Relaxed structures: amorphous SiO2/HfO2 with an oxide layer of 75% Ce and 25% Y

Each slab has the added oxide between SiO2 below and HfO2 above. Learned potentials melted, quenched and relaxed it. DFT then relaxed only its middle, for up to 12 steps.

A slab (Ce6Hf24O111Si24Y2), relaxed in r2SCAN:
167
Lattice="10.5 0 0 0 10.5 0 0 0 30" pbc="T T F"
O 1.109 0.936 5.53
O 3.78 10.468 5.451
O 9.047 0.356 5.741
O 6.567 9.819 5.71
O 8.426 7.992 5.868
Si 2.573 0.771 6.211
Si 8.095 9.594 6.242
Si 10.237 1.318 6.365
O 10.096 2.97 6.375
O 6.473 6.124 6.367
Si 5.128 10.182 6.375
O 3.135 2.263 6.549
O 8.878 5.301 6.614
Si 7.968 6.648 6.724
O 5.051 3.951 6.894
O 5.435 1.147 7.057
Si 4.541 2.48 7.345
Si 9.962 4.317 7.337
O 4.681 8.892 7.26
Si 5.628 5.337 7.518
O 0.673 5.413 7.617
O 2.347 10.496 7.646
O 10.433 0.871 7.92
O 8.275 9.634 7.855
O 2.32 7.533 8.035
O 4.578 6.407 8.125
O 7.896 7.128 8.293
Si 3.906 7.888 8.274
Si 0.96 6.769 8.511
O 10.276 7.886 8.498
O 6.603 4.826 8.716
Si 1.273 0.52 8.751
O 9.624 3.639 8.784
Si 8.754 8.41 8.807
O 4.354 2.448 8.952
O 1.774 2.023 9.127
Si 3.014 2.808 9.808
O 4.28 8.369 9.776
O 2.821 4.401 9.876
O 1.154 6.274 10.045
O 1.09 10.131 10.056
Si 6.839 5.153 10.287
O 8.493 8.813 10.331
Si 9.242 3.533 10.357
O 6.298 6.682 10.531
O 8.095 2.407 10.56
O 8.41 4.934 10.68
Si 4.88 7.334 10.87
Si 2.189 5.472 11.028
O 5.911 1.035 11.241
O 0.012 3.151 11.296
O 5.876 4.307 11.295
O 3.652 6.317 11.32
O 2.864 2.183 11.35
Si 1.126 10.135 11.685
Si 7.343 1.616 11.761
Si 8.748 9.319 11.845
O 8.333 0.342 12.046
O 10.372 9.196 12.145
Si 1.421 2.756 12.165
O 1.917 4.374 12.195
O 5.01 8.188 12.24
O 2.486 9.466 12.212
O 0.826 1.067 12.406
Ce 4.465 0.183 12.511
O 1.484 6.827 12.474
O 8.233 8.295 12.968
O 7.107 2.572 13.076
Hf 3.156 7.405 13.275
Ce 5.575 4.171 13.367
O 6.174 10.348 13.66
O 4.3 2.074 13.751
O 1.727 2.634 13.871
Y 10.46 7.497 13.854
O 6.717 6.025 14.027
O 4.023 5.761 14.104
O 9.66 5.339 14.234
Ce 6.304 8.389 14.252
O 3.965 9.078 14.343
Si 3.06 2.275 14.754
O 9.731 2.757 14.81
O 1.981 7.291 15.031
Hf 0.333 1.001 15.063
O 8.78 0.339 15.214
O 0.52 9.502 15.185
Si 10.278 4.234 15.262
O 2.477 0.963 15.516
Hf 7.997 5.788 15.5
O 9.031 7.441 15.576
O 6.404 3.805 15.689
O 1.283 4.453 15.7
O 3.771 3.403 15.75
Y 2.638 9.183 16.082
Ce 7.89 1.884 16.182
O 6.907 8.723 16.235
Ce 2.992 5.697 16.272
O 9.268 4.555 16.559
O 4.354 7.472 16.599
Si 5.157 3.329 16.679
O 10.391 1.297 16.999
O 5.502 1.787 17.002
Ce 9.166 9.072 17.063
O 7.295 6.091 17.394
O 4.928 4.425 17.842
Hf 5.96 7.785 17.832
O 8.102 0.39 17.939
O 2.068 6.089 18.076
O 2.916 9.886 18.125
O 8.248 2.961 18.171
O 3.151 2.419 18.321
O 0.339 9.036 18.3
O 5.474 9.595 18.482
Hf 4.383 0.838 18.611
Hf 8.527 4.956 18.566
Hf 9.684 1.706 18.897
O 7.769 8.423 18.881
O 9.972 6.124 19.21
O 0.306 3.457 19.314
O 5.068 6.829 19.353
Hf 1.714 9.623 19.647
Hf 7.106 10.215 19.643
O 0.777 0.918 19.817
O 5.886 1.255 19.784
Hf 5.163 5.015 19.811
Hf 1.334 5.982 19.827
Hf 2.033 2.555 19.863
O 7.127 4.73 19.962
O 3.177 0.728 20.333
O 3.021 4.439 20.308
O 2.118 7.744 20.342
O 8.625 0.796 20.364
O 4.7 2.543 21.958
O 9.947 2.542 21.952
O 4.7 6.044 21.958
O 9.95 6.039 21.95
O 4.703 9.54 21.956
O 9.949 9.54 21.952
O 7.42 2.544 22.145
O 7.423 6.046 22.145
O 7.424 9.544 22.146
O 2.175 2.545 22.154
O 2.173 6.046 22.152
O 2.172 9.547 22.154
Hf 3.288 0.795 22.445
Hf 8.538 0.795 22.434
Hf 3.289 4.297 22.443
Hf 8.537 4.294 22.432
Hf 3.287 7.797 22.444
Hf 8.539 7.795 22.433
Hf 0.701 2.544 23.538
Hf 5.954 2.542 23.54
Hf 0.701 6.042 23.538
Hf 5.956 6.045 23.539
Hf 0.699 9.543 23.54
Hf 5.957 9.541 23.54
O 4.662 0.793 23.915
O 9.908 0.794 23.907
O 4.661 4.297 23.915
O 9.908 4.295 23.906
O 4.661 7.799 23.914
O 9.907 7.794 23.907
O 1.848 0.795 23.969
O 7.104 0.793 23.961
O 1.849 4.295 23.966
O 7.102 4.295 23.958
O 1.847 7.795 23.967
O 7.104 7.793 23.963

A slab (Ce6Hf24O111Si24Y2), relaxed in r2SCAN:
167
Lattice="10.5 0 0 0 10.5 0 0 0 29" pbc="T T F"
O 0.8 4.905 5.03
O 2.121 7.28 5.014
O 3.674 9.359 5.319
O 4.831 1.484 5.423
O 0.813 2.128 5.375
O 10.127 7.461 5.385
O 3.021 3.514 5.49
Si 0.868 6.426 5.597
O 6.137 9.443 5.654
Si 1.425 3.586 5.778
O 0.05 10.174 5.788
Si 4.831 10.38 5.897
Si 3.241 7.932 5.985
Si 4.372 2.923 6.179
O 5.405 4.219 6.163
O 4.287 6.705 6.17
Si 9.913 8.779 6.338
O 6.742 6.724 6.406
Si 0.687 0.964 6.525
O 8.355 8.876 6.568
Si 6.857 8.357 6.65
Si 5.452 5.758 6.777
O 1.055 6.288 7.216
O 2.126 0.716 7.268
O 1.073 3.748 7.353
O 2.691 8.242 7.503
O 4.603 10.493 7.49
O 10.264 1.556 7.749
O 4.023 2.496 7.722
O 0.096 8.623 7.8
Si 3.498 0.993 8.12
Si 1.317 7.613 8.106
O 6.269 8.581 8.136
O 5.309 5.519 8.383
Si 0.381 2.865 8.508
O 9.791 3.829 9.237
O 3.386 0.848 9.703
O 1.255 2.192 9.688
O 7.253 4.28 9.677
O 1.452 7.318 9.672
Si 6.73 8.553 9.66
O 7.917 9.663 9.737
Si 6.214 5.53 9.755
O 7.011 6.966 9.951
O 8.489 1.84 10.129
O 1.369 9.87 10.133
Si 8.569 3.486 10.248
Si 1.908 0.884 10.408
Si 8.308 0.369 10.747
Si 1.675 8.426 10.849
O 5.656 9.118 10.766
O 5.317 5.419 11.12
O 3.081 8.289 11.562
O 9.521 10.244 11.586
O 7.075 0.64 11.815
O 8.716 3.918 11.803
O 1.745 1.125 11.979
O 0.524 8.131 11.977
Si 5.738 10.218 11.967
O 4.456 0.672 12.12
O 4.541 3.246 12.401
O 8.52 7.828 12.542
Si 9.72 8.923 12.53
Si 5.141 4.733 12.615
Y 4.342 7.743 13.14
Si 4.343 1.872 13.229
O 0.465 5.14 13.207
O 6.615 4.681 13.348
Ce 8.895 5.801 13.275
O 5.838 9.386 13.348
O 4.074 5.625 13.446
O 9.498 1.731 13.47
Ce 7.797 2.624 13.765
Ce 1.018 0.956 13.957
O 10.067 9.559 13.979
O 5.722 1.713 14.136
O 3.065 1.748 14.175
O 2.693 8.059 14.477
Ce 1.53 6.055 14.639
O 9.972 6.874 14.711
O 8.975 3.892 15.166
O 5.173 7.891 15.549
Ce 6.138 10.381 15.465
O 0.594 2.227 15.738
O 7.744 1.114 16.044
O 7.601 8.747 15.96
Y 9.885 8.692 16.03
O 1.255 10.096 16.016
Si 10.137 3.464 16.22
O 4.217 0.021 16.311
O 7.448 6.208 16.311
Si 6.56 7.53 16.305
Hf 2.907 8.899 16.297
O 0.691 4.717 16.405
O 1.298 7.38 16.54
O 9.564 2.676 17.612
Ce 0.997 1.08 17.838
O 2.85 2.3 17.941
O 3.365 7.811 17.915
O 6.072 2.212 18.022
O 9.544 7.547 17.977
O 6.146 7.57 17.95
O 6.248 10.23 18.046
O 9.57 10.252 17.962
Hf 7.851 1.063 18.145
O 2.738 5.21 18.223
Hf 0.811 6.144 18.151
O 2.684 10.186 18.213
O 6.101 5.029 18.295
O 9.567 5.083 18.263
Hf 4.423 1.01 18.394
Hf 7.898 6.199 18.429
Hf 4.476 6.243 18.638
O 1.048 7.657 19.526
O 0.869 2.461 19.6
Hf 6.159 3.521 19.637
Hf 2.657 3.607 19.583
Hf 9.669 3.622 19.649
Hf 9.695 8.907 19.594
O 7.992 2.41 19.679
Hf 2.708 8.82 19.69
Hf 6.236 8.9 19.657
O 4.388 2.418 19.905
O 7.884 7.673 19.855
O 0.911 4.941 20.045
O 4.491 10.214 20.044
O 7.942 10.217 20.021
O 7.891 4.911 20.115
O 4.538 7.632 20.078
O 0.879 10.118 20.082
O 4.386 4.897 20.152
O 2.676 3.783 21.745
O 6.173 3.785 21.747
O 9.675 3.779 21.749
O 2.676 9.031 21.761
O 6.174 9.032 21.761
O 9.675 9.028 21.76
O 2.676 1.057 21.948
O 2.675 6.309 21.946
O 9.678 6.307 21.947
O 6.178 1.057 21.951
O 9.676 1.052 21.953
O 6.181 6.309 21.951
Hf 0.926 5.194 22.231
Hf 4.427 5.197 22.231
Hf 7.928 5.195 22.234
Hf 0.927 10.443 22.244
Hf 4.426 10.444 22.244
Hf 7.925 10.442 22.246
Hf 2.677 2.533 23.33
Hf 6.177 2.533 23.332
Hf 9.677 2.528 23.333
Hf 2.677 7.776 23.34
Hf 6.178 7.778 23.342
Hf 9.678 7.775 23.34
O 0.929 3.823 23.702
O 4.423 3.825 23.702
O 7.922 3.822 23.704
O 0.927 9.07 23.716
O 4.425 9.07 23.716
O 7.922 9.069 23.718
O 0.927 1.385 23.763
O 4.427 1.386 23.761
O 7.927 1.383 23.766
O 0.926 6.629 23.762
O 4.426 6.63 23.76
O 7.932 6.629 23.765

A slab (Ce6Hf24O111Si24Y2), relaxed in r2SCAN:
167
Lattice="10.5 0 0 0 10.5 0 0 0 29" pbc="T T F"
O 8.537 1.519 5.016
O 7.318 6.586 5.118
O 7.627 9.33 5.052
O 9.685 7.836 5.248
O 8.149 4.062 5.291
O 0.241 3.421 5.359
O 1.026 5.926 5.522
Si 7.677 0.293 5.747
Si 9.214 2.897 5.675
O 5.529 4.662 5.663
Si 8.112 7.9 5.682
O 2.837 4.144 5.91
Si 7.079 5.138 5.853
Si 0.442 7.311 6.101
O 6.146 0.677 6.18
Si 1.261 4.443 6.16
O 1.574 8.473 6.367
Si 4.309 4.074 6.589
O 4.557 2.524 6.901
O 8.451 0.153 7.165
O 9.367 2.627 7.273
O 7.882 7.853 7.303
O 7.405 5.312 7.444
Si 5.653 1.527 7.5
O 10.353 6.924 7.552
O 3.285 7.091 7.665
O 0.984 4.418 7.78
Si 2.449 8.462 7.75
Si 8.473 1.536 8.033
O 4.376 4.827 8.023
O 7.002 2.208 8.103
O 3.362 9.729 8.098
Si 7.291 6.694 8.293
O 5.745 7.101 8.441
Si 4.351 6.326 8.599
O 5.407 0.466 8.671
Si 10.442 7.811 8.929
O 1.479 8.343 9.072
O 9.532 9.105 9.053
Si 0.778 3.928 9.298
Si 4.061 10.474 9.354
O 8.871 1.07 9.533
O 1.07 2.368 9.637
O 9.669 4.047 9.657
O 3.362 1.342 9.772
O 7.837 6.52 9.787
Si 8.731 10.053 10.135
O 1.714 4.884 10.167
O 4.1 6.408 10.212
O 7.223 9.464 10.228
O 10.281 7.042 10.361
O 4.133 9.431 10.577
Si 2.124 1.76 10.723
O 7.327 3.52 10.916
Si 8.909 3.797 11.036
Si 8.854 6.657 11.047
O 1.629 0.386 11.446
Ce 5.869 8.249 11.382
O 9.485 9.975 11.569
Ce 1.699 8.818 11.673
O 2.603 2.861 11.777
Ce 3.077 4.918 11.848
O 9.04 5.251 11.834
O 9.546 2.739 12.089
O 8.179 7.632 12.096
Si 6.368 3.335 12.235
O 5.164 4.333 12.237
O 5.938 1.763 12.335
O 1.208 5.705 12.755
O 3.304 8.224 12.91
O 6.623 9.736 12.995
O 0.334 8.205 13.084
O 5.607 7.229 13.207
Si 6.506 0.759 13.462
Si 8.832 2.576 13.544
O 7.442 3.501 13.547
Ce 8.989 9.226 13.585
O 8.169 1.085 13.673
Si 4.21 7.425 14.027
Ce 10.28 5.807 14.106
O 3.574 5.941 14.199
O 2.231 3.357 14.629
O 9.818 3.162 14.665
O 9.01 7.455 14.845
O 5.815 0.974 14.899
O 0.163 0.506 14.996
O 4.335 8.24 15.421
Hf 0.976 2.357 15.711
O 1.135 5.57 15.743
O 5.194 4.232 15.832
Hf 3.245 4.671 15.766
O 8.12 5.354 15.844
O 1.087 8.57 15.8
O 7.488 9.085 16.06
Si 0.843 10.089 16.174
Ce 7.062 3.642 16.33
O 2.19 0.595 16.384
O 8.043 1.63 16.431
Hf 6.61 0.207 16.589
Hf 8.022 7.168 16.696
O 3.294 6.265 17.086
O 2.667 3.128 17.219
Hf 1.318 6.999 17.174
Hf 4.234 8.03 17.392
O 0.028 2.689 17.496
O 6.035 7.086 17.541
O 9.802 7.291 17.568
O 10.462 10.315 17.55
Hf 3.544 1.357 17.736
O 5.435 2.231 17.69
O 4.948 10.028 17.712
O 2.392 8.531 18.167
Hf 9.144 1.387 18.27
O 7.497 0.142 18.518
O 1.038 5.637 18.639
O 7.966 5.807 18.604
O 7.865 2.928 18.762
O 2.408 1.265 19.253
Y 1.157 3.338 19.318
Hf 9.801 6.294 19.447
Hf 6.338 6.486 19.531
Y 1.081 9.828 19.513
Hf 6.125 2.774 19.568
Hf 6.188 9.646 19.654
O 4.864 8.045 19.769
O 7.452 8.122 19.837
O 5.352 4.594 19.889
O 10.149 1.129 19.974
O 5.204 1.021 20.074
O 10.336 8.095 20.123
O 9.985 4.431 20.171
O 0.988 2.813 21.715
O 6.235 2.818 21.695
O 0.986 6.317 21.718
O 6.234 6.322 21.697
O 0.988 9.82 21.716
O 6.233 9.829 21.693
O 3.706 2.82 21.898
O 8.96 2.815 21.902
O 3.704 6.322 21.895
O 8.961 6.318 21.905
O 3.704 9.821 21.896
O 8.96 9.817 21.901
Hf 4.823 1.071 22.177
Hf 10.078 1.066 22.197
Hf 4.822 4.571 22.178
Hf 10.075 4.566 22.2
Hf 4.821 8.073 22.176
Hf 10.076 8.069 22.2
Hf 2.243 2.817 23.297
Hf 7.483 2.816 23.283
Hf 2.243 6.319 23.297
Hf 7.484 6.319 23.284
Hf 2.243 9.819 23.298
Hf 7.484 9.82 23.282
O 6.191 8.078 23.647
O 0.947 1.07 23.674
O 3.392 1.068 23.715
O 6.191 1.075 23.654
O 8.633 1.065 23.716
O 0.946 4.568 23.674
O 3.39 4.57 23.712
O 6.19 4.573 23.651
O 8.63 4.566 23.715
O 0.947 8.07 23.674
O 3.391 8.069 23.714
O 8.631 8.069 23.717

A slab (Ce6Hf24O111Si24Y2), relaxed in r2SCAN:
167
Lattice="10.5 0 0 0 10.5 0 0 0 29" pbc="T T F"
O 0.289 7.352 5.068
O 8.168 8.371 5.067
O 7.539 0.433 5.227
O 5.524 9.154 5.198
O 8.546 5.795 5.276
O 2.95 8.216 5.273
O 7.878 3.098 5.602
Si 9.219 7.242 5.601
Si 7.068 9.426 5.668
O 3.415 0.221 5.929
Si 4.06 9.236 5.928
O 9.895 1.526 5.995
O 10.325 4.081 5.973
Si 1.636 7.568 5.995
Si 8.265 1.59 6.104
O 1.94 2.366 6.122
Si 8.732 4.411 6.095
Si 0.412 2.685 6.538
O 2.099 6.208 6.767
Si 2.875 1.327 6.973
O 9.375 7.399 7.219
O 1.203 8.597 7.184
O 7.112 9.356 7.3
O 4.313 8.902 7.479
O 4.19 2.051 7.618
O 8.316 4.594 7.639
O 7.849 1.303 7.682
O 9.588 9.929 7.932
Si 10.303 8.498 7.982
O 1.874 0.763 8.163
O 0.317 2.795 8.167
O 5.764 4.244 8.168
O 3.12 4.274 8.193
Si 2.657 5.803 8.242
Si 8.041 10.284 8.268
Si 4.426 3.384 8.521
O 3.954 6.67 8.698
Si 7.199 4.688 8.809
Si 4.028 8.284 8.903
Si 0.945 1.678 9.169
O 1.584 6.136 9.39
O 7.055 6.103 9.508
O 0.101 8.181 9.566
O 2.655 8.645 9.64
O 7.471 10.217 9.75
O 5.303 8.559 9.893
O 4.511 2.849 10.019
O 7.486 3.606 10.02
O 10.175 1.224 10.117
Si 1.501 7.577 10.19
O 2.053 2.054 10.301
Si 6.338 9.598 10.713
Y 5.675 6.506 11.032
Si 4.503 3.37 11.531
O 5.512 0.102 11.576
Si 7.369 3.413 11.607
O 4.35 4.941 11.59
O 7.177 8.538 11.637
Si 9.835 1.565 11.686
O 1.86 7.357 11.732
Si 2.028 1.834 11.903
O 8.495 2.36 12.014
O 5.931 2.839 12.123
O 0.576 2.469 12.315
O 7.451 4.894 12.336
O 3.432 2.473 12.434
O 9.8 0.161 12.495
O 1.931 0.318 12.511
O 5.367 7.508 13.029
Si 6.8 8.234 13.219
Si 0.606 10.286 13.4
Y 5.239 0.703 13.623
O 7.956 7.131 13.601
O 0.714 8.741 13.736
Ce 2.648 7.728 13.809
Si 7.688 5.516 13.855
O 6.849 9.49 14.243
O 3.813 9.505 14.367
O 6.721 1.962 14.542
O 9.102 5.07 14.509
O 0.518 0.661 14.774
O 6.437 5.334 14.83
O 3.866 6.336 15.099
O 1.358 6.245 15.168
O 2.444 3.246 15.344
Ce 9.869 6.524 15.829
O 4.602 1.044 15.857
O 2.067 8.755 16.138
Ce 0.864 2.199 16.15
Hf 6.128 2.48 16.205
Hf 2.683 5.02 16.192
Hf 5.541 6.521 16.28
O 7.649 7.204 16.285
Hf 3.807 9.788 16.367
O 5.406 8.401 16.539
O 9.748 8.685 16.549
Ce 7.56 9.296 16.52
O 4.891 4.278 16.624
O 7.859 3.43 16.806
O 0.597 4.348 16.797
O 2.2 0.786 17.269
O 6.712 0.763 17.422
Hf 0.89 9.527 17.533
O 3.867 6.423 17.695
O 10.092 0.646 17.82
O 2.623 4.46 18.249
O 6.376 5.821 18.171
O 9.601 5.814 18.193
Hf 7.99 4.425 18.444
O 2.987 9.483 18.52
Hf 4.63 4.379 18.655
O 4.215 2.364 18.829
Hf 0.72 4.311 18.855
O 0.722 8.097 18.95
O 9.418 3.244 19.251
O 6.439 3.433 19.277
O 8.046 8.132 19.303
Hf 2.804 0.977 19.382
O 1.307 2.475 19.37
Ce 3.09 7.471 19.52
Ce 6.237 1.293 19.59
Hf 9.994 1.34 19.715
Hf 9.7 7.085 19.797
O 4.966 8.269 19.755
Hf 6.458 7.031 19.861
O 1.068 0.14 20.24
O 8.191 0.519 20.238
O 0.93 5.715 20.241
O 4.507 0.302 20.315
O 4.664 5.641 20.253
O 8.097 5.674 20.308
O 2.854 1.595 21.919
O 6.351 1.592 21.918
O 9.854 1.589 21.918
O 2.847 6.843 21.913
O 6.354 6.84 21.915
O 9.856 6.84 21.915
O 2.852 4.316 22.109
O 6.354 4.315 22.109
O 9.853 4.312 22.105
O 2.854 9.569 22.11
O 6.353 9.565 22.107
O 9.854 9.564 22.106
Hf 1.104 0.185 22.401
Hf 4.604 0.185 22.401
Hf 8.104 0.182 22.4
Hf 1.102 5.434 22.397
Hf 4.603 5.432 22.397
Hf 8.105 5.431 22.398
Hf 2.853 2.849 23.502
Hf 6.353 2.847 23.5
Hf 9.853 2.848 23.5
Hf 2.852 8.097 23.498
Hf 6.353 8.097 23.497
Hf 9.853 8.097 23.498
O 1.103 1.557 23.873
O 4.604 1.558 23.874
O 8.103 1.556 23.869
O 1.101 3.999 23.927
O 4.602 3.999 23.927
O 8.105 3.998 23.928
O 1.103 6.806 23.871
O 4.599 6.807 23.865
O 8.105 6.806 23.867
O 1.102 9.248 23.927
O 4.604 9.247 23.927
O 8.102 9.247 23.926

A slab (Ce6Hf24O111Si24Y2), relaxed in r2SCAN:
167
Lattice="10.5 0 0 0 10.5 0 0 0 29" pbc="T T F"
O 8.62 4.161 5.135
O 5.714 4.137 5.327
O 0.747 5.16 5.293
O 2.702 7.331 5.42
O 5.277 7.773 5.606
O 7.341 6.293 5.744
O 3.892 2.138 5.755
Si 7.195 4.681 5.805
O 3.81 9.864 5.932
Si 10.064 4.243 5.954
O 3.202 4.806 6.043
Si 2.022 5.938 6.009
Si 4.367 3.67 6.177
Si 3.845 8.242 6.174
O 0.061 2.708 6.303
O 7.486 8.92 6.392
Si 6.628 7.547 6.46
O 9.301 0.423 6.573
Si 3.911 0.792 6.713
Si 8.727 9.537 7.224
O 7.202 4.192 7.343
O 9.757 8.275 7.306
Si 9.943 1.676 7.428
O 9.688 4.899 7.405
O 1.394 6.51 7.392
O 2.667 0.768 7.723
O 5.21 1.019 7.708
O 4.679 3.568 7.767
O 3.847 7.892 7.778
O 6.277 7.185 8.027
Si 0.535 7.675 8.112
Si 8.517 4.153 8.262
O 8.979 2.593 8.379
O 1.433 8.998 8.356
O 0.371 0.977 8.559
Si 5.148 2.332 8.695
O 8.257 10.079 8.674
Si 1.675 0.043 8.76
Si 4.896 7.31 8.885
O 6.597 2.372 9.482
O 10.498 6.981 9.461
O 8.164 4.897 9.631
O 4.487 6.027 9.747
O 4.154 2.245 9.997
O 5.106 8.518 9.98
Si 8.479 9.71 10.201
O 2.042 0.126 10.335
O 2.082 5.718 10.449
O 7.638 8.385 10.566
Si 0.576 6.151 10.716
O 9.992 9.407 10.659
Si 7.266 1.985 10.9
O 7.907 0.481 11.03
O 10.352 4.743 10.973
Si 8.77 4.495 11.082
Si 3.551 5.907 11.095
Si 6.154 8.394 11.203
O 8.52 2.921 11.256
Si 1.904 0.224 11.941
O 3.97 4.64 12.001
O 0.264 7.125 11.997
O 3.366 7.283 11.954
O 5.967 7.05 12.081
Si 10.292 8.679 12.106
O 6.266 1.986 12.183
Ce 4.078 2.493 12.153
O 8.139 5.357 12.256
O 1.288 1.67 12.425
O 6.014 9.523 12.369
O 3.402 0.173 12.546
O 1.087 9.508 12.644
O 8.948 8.796 12.982
Ce 4.059 8.554 13.465
Ce 7.576 6.855 13.564
Ce 7.523 0.303 13.69
O 9.371 1.471 13.652
Si 0.357 2.179 13.722
O 0.525 3.744 13.965
O 4.05 2.344 14.304
O 6.327 5.326 14.791
O 5.684 7.79 14.786
O 2.958 6.716 14.866
O 5.811 0.119 14.967
O 9.022 5.888 15.044
O 1.043 1.431 15.073
Y 0.797 5.475 15.332
O 3.14 9.42 15.252
O 8.269 9.412 15.364
Hf 4.523 5.714 15.632
O 0.574 7.913 15.659
Ce 3.824 0.953 15.831
O 7.472 3.133 16.205
O 3.13 4.362 16.233
Hf 7.708 5.116 16.295
Hf 10.002 9.351 16.453
Si 0.665 1.923 16.607
Ce 6.448 8.894 16.636
Hf 2.52 8.027 16.695
O 0.018 3.406 16.784
O 10.038 0.851 17.148
O 4.394 7.053 17.069
O 7.081 6.828 17.236
O 2.145 1.939 17.313
O 1.557 6.297 17.344
O 1.391 9.575 17.449
O 7.186 0.613 17.45
O 5.542 4.632 17.529
O 4.622 9.877 17.457
O 4.684 2.125 17.787
Hf 6.682 2.481 17.785
O 8.995 5.248 17.89
Hf 3.293 3.636 18.022
O 8.805 9.009 18.042
Hf 9.979 3.845 18.785
O 1.501 4.063 18.833
Hf 5.387 6.262 18.844
O 8.437 2.461 18.942
Hf 8.594 0.39 19.018
O 2.907 7.985 19.002
O 6.02 8.181 19.087
Hf 1.648 6.235 19.293
Y 8.661 7.022 19.338
O 3.616 5.357 19.493
O 0.328 7.836 19.494
Hf 1.511 9.477 19.477
Hf 5.006 9.822 19.467
O 10.404 0.231 19.895
O 6.758 0.259 19.934
O 6.927 5.701 19.916
O 3.223 0.073 19.965
O 10.283 5.468 19.984
O 1.599 4.052 21.592
O 5.098 4.058 21.59
O 8.606 4.052 21.592
O 1.603 9.301 21.6
O 5.101 9.306 21.598
O 8.611 9.301 21.601
O 1.598 1.329 21.795
O 5.1 1.331 21.79
O 8.603 1.328 21.794
O 1.601 6.58 21.793
O 5.102 6.584 21.785
O 8.603 6.581 21.79
Hf 3.349 0.218 22.082
Hf 6.85 0.219 22.082
Hf 10.352 0.216 22.086
Hf 3.352 5.469 22.074
Hf 6.851 5.471 22.073
Hf 10.352 5.467 22.078
Hf 1.599 2.807 23.18
Hf 5.099 2.807 23.174
Hf 8.6 2.804 23.178
Hf 1.602 8.053 23.184
Hf 5.104 8.054 23.18
Hf 8.605 8.051 23.183
O 3.349 4.102 23.549
O 6.848 4.101 23.544
O 3.35 1.661 23.605
O 6.848 1.661 23.602
O 10.348 1.659 23.608
O 10.35 4.101 23.554
O 3.355 6.907 23.602
O 6.852 6.907 23.601
O 10.351 6.906 23.606
O 3.35 9.35 23.556
O 6.853 9.35 23.554
O 10.355 9.348 23.563
